Relaxed crystal structures

Tl2RaTe4 (P4/nbm), relaxed in r2SCAN:
{"group": "P4/nbm", "origin": 1, "cell": {"a": 8.852, "c": 7.309}, "sites": [["Ra", "2a", 0, 0, 0], ["Tl", "2c", 0, 0.5, 0], ["Tl", "2d", 0, 0.5, 0.5], ["Te", "8m", 0.1795, 0.6795, 0.2487]]}

HgIn2Te4 (I-42m), relaxed in r2SCAN:
{"group": "I-42m", "cell": {"a": 6.269, "c": 12.834}, "sites": [["Hg", "2a", 0, 0, 0], ["In", "4d", 0, 0.5, 0.25], ["Te", "8i", 0.2762, 0.2762, 0.1149]]}

K2HgTe4 (I-42d), relaxed in r2SCAN:
{"group": "I-42d", "cell": {"a": 9.441, "c": 12.447}, "sites": [["Hg", "4a", 0, 0, 0], ["K", "8d", 0.62, 0.25, 0.125], ["Te", "16e", 0.2597, 0.1155, 0.0797]]}

BaIn2Te4 (I-42d), relaxed in r2SCAN:
{"group": "I-42d", "cell": {"a": 6.098, "c": 30.486}, "sites": [["Ba", "4a", 0, 0, 0], ["In", "8d", 0.2685, 0.25, 0.125], ["Te", "8c", 0, 0, 0.1812], ["Te", "8c", 0, 0, 0.3138]]}

CaIn2Te4 (I-42m), relaxed in r2SCAN:
{"group": "I-42m", "cell": {"a": 6.313, "c": 14.051}, "sites": [["Ca", "2a", 0, 0, 0], ["In", "4d", 0, 0.5, 0.25], ["Te", "8i", 0.2776, 0.2776, 0.1283]]}

CaIn2Te4 (I-4), relaxed in r2SCAN:
{"group": "I-4", "cell": {"a": 6.991, "c": 11.372}, "sites": [["Ca", "2a", 0, 0, 0], ["In", "2b", 0, 0, 0.5], ["In", "2c", 0, 0.5, 0.25], ["Te", "8g", 0.2736, 0.2633, 0.1424]]}

BaIn2Te4 (P4/nbm), relaxed in r2SCAN:
{"group": "P4/nbm", "origin": 1, "cell": {"a": 8.682, "c": 7.193}, "sites": [["Ba", "2a", 0, 0, 0], ["In", "2c", 0, 0.5, 0], ["In", "2d", 0, 0.5, 0.5], ["Te", "8m", 0.1772, 0.6772, 0.2486]]}

Tl2BaTe4 (P4/nbm), relaxed in r2SCAN:
{"group": "P4/nbm", "origin": 1, "cell": {"a": 8.697, "c": 7.271}, "sites": [["Ba", "2a", 0, 0, 0], ["Tl", "2c", 0, 0.5, 0], ["Tl", "2d", 0, 0.5, 0.5], ["Te", "8m", 0.1836, 0.6836, 0.2471]]}

Ba2SnTe4 (Fd-3m), relaxed in r2SCAN:
{"group": "Fd-3m", "origin": 2, "cell": {"a": 13.553}, "sites": [["Ba", "16c", 0, 0, 0], ["Sn", "8b", 0.375, 0.375, 0.375], ["Te", "32e", 0.2565, 0.2565, 0.2565]]}

Ba2SnTe4 (I-42m), relaxed in r2SCAN:
{"group": "I-42m", "cell": {"a": 8.274, "c": 8.486}, "sites": [["Sn", "2a", 0, 0, 0], ["Ba", "4c", 0, 0.5, 0], ["Te", "8i", 0.1893, 0.1893, 0.1989]]}
